Relaxed surfaces of PtRu2Ti2Te (I4/mmm)

Miller indices refer to the conventional cell with roughly a = 4.3 Å, c = 24.3 Å. A slab's termination, or an adsorbate's site, needn't be the most stable one. Unless it was free, the lattice is the bulk crystal's, which may come from another functional.

A (001) slab (2 Pt, 4 Ru, 2 Te and 4 Ti atoms), relaxed in RPBE:
12
Lattice="4.3461 0 0 0 4.3461 0 0 0 24.2705" pbc="T T F"
Te 0 0 7.313
Ru 2.173 0 9.069
Ru 0 2.173 9.069
Ti 0 0 10.435
Ti 2.173 2.173 10.381
Pt 2.173 0 12.135
Pt 0 2.173 12.135
Ti 0 0 13.835
Ti 2.173 2.173 13.89
Ru 2.173 0 15.202
Ru 0 2.173 15.202
Te 0 0 16.958

A (001) slab with H added as an adsorbate (1 H, 4 Pt, 8 Ru, 4 Te and 8 Ti atoms), relaxed in RPBE with the first 14 atoms held:
25
Lattice="4.3461 4.3461 0 -4.3461 4.3461 0 0 0 24.2705" pbc="T T F"
Te 0 0 6.063
Te 0 4.346 6.063
Ru 0 2.173 7.819
Ru -2.173 4.346 7.819
Ru 2.173 4.346 7.819
Ru 0 6.519 7.819
Ti -2.173 2.173 9.131
Ti 2.173 2.173 9.131
Ti 0 0 9.185
Ti 0 4.346 9.185
Pt 0 2.173 10.885
Pt -2.173 4.346 10.885
Pt 2.173 4.346 10.885
Pt 0 6.519 10.885
Ti -0.023 0.023 12.601
Ti -2.192 2.192 12.606
Ti 0.01 4.337 12.592
Ti -2.16 6.506 12.595
Ru -2.139 4.306 13.94
Ru 0.04 6.485 13.94
Ru 0.063 2.124 14.023
Ru 2.222 4.283 14.023
H 1.777 2.569 14.548
Te -4.294 4.294 15.764
Te -0.065 4.411 15.755

A (001) slab with H added as an adsorbate (1 H, 4 Pt, 8 Ru, 4 Te and 8 Ti atoms), relaxed in RPBE with the first 14 atoms held:
25
Lattice="4.3461 4.3461 0 -4.3461 4.3461 0 0 0 24.2705" pbc="T T F"
Te 0 0 6.063
Te 0 4.346 6.063
Ru 0 2.173 7.819
Ru -2.173 4.346 7.819
Ru 2.173 4.346 7.819
Ru 0 6.519 7.819
Ti -2.173 2.173 9.131
Ti 2.173 2.173 9.131
Ti 0 0 9.185
Ti 0 4.346 9.185
Pt 0 2.173 10.885
Pt -2.173 4.346 10.885
Pt 2.173 4.346 10.885
Pt 0 6.519 10.885
Ti 2.173 2.173 12.535
Ti 0 0 12.606
Ti -2.173 2.173 12.647
Ti 0 4.346 12.606
Ru 0.031 2.173 13.983
Ru 2.173 4.315 13.983
Ru -2.173 4.377 13.983
Ru -0.031 6.519 13.983
H 2.173 2.173 14.46
Te 0 0 15.76
Te 0 4.346 15.76

A (001) slab with O2H added as an adsorbate (1 H, 2 O, 4 Pt, 8 Ru, 4 Te and 8 Ti atoms), relaxed in RPBE with the first 14 atoms held:
27
Lattice="4.3461 4.3461 0 -4.3461 4.3461 0 0 0 24.2705" pbc="T T F"
Te 0 0 6.063
Te 0 4.346 6.063
Ru 0 2.173 7.819
Ru -2.173 4.346 7.819
Ru 2.173 4.346 7.819
Ru 0 6.519 7.819
Ti -2.173 2.173 9.131
Ti 2.173 2.173 9.131
Ti 0 0 9.185
Ti 0 4.346 9.185
Pt 0 2.173 10.885
Pt -2.173 4.346 10.885
Pt 2.173 4.346 10.885
Pt 0 6.519 10.885
Ti 0 4.346 12.542
Ti 0.001 0 12.597
Ti -2.172 2.174 12.625
Ti 2.173 2.172 12.623
Ru 2.17 4.343 13.947
Ru 0.001 2.176 13.953
Ru -2.171 4.345 13.953
Ru 0 6.51 13.954
Te 0.006 4.347 15.627
Te 4.342 4.345 15.692
O 0.102 4.31 17.815
O -0.4 5.536 18.392
H -1.299 5.265 18.668
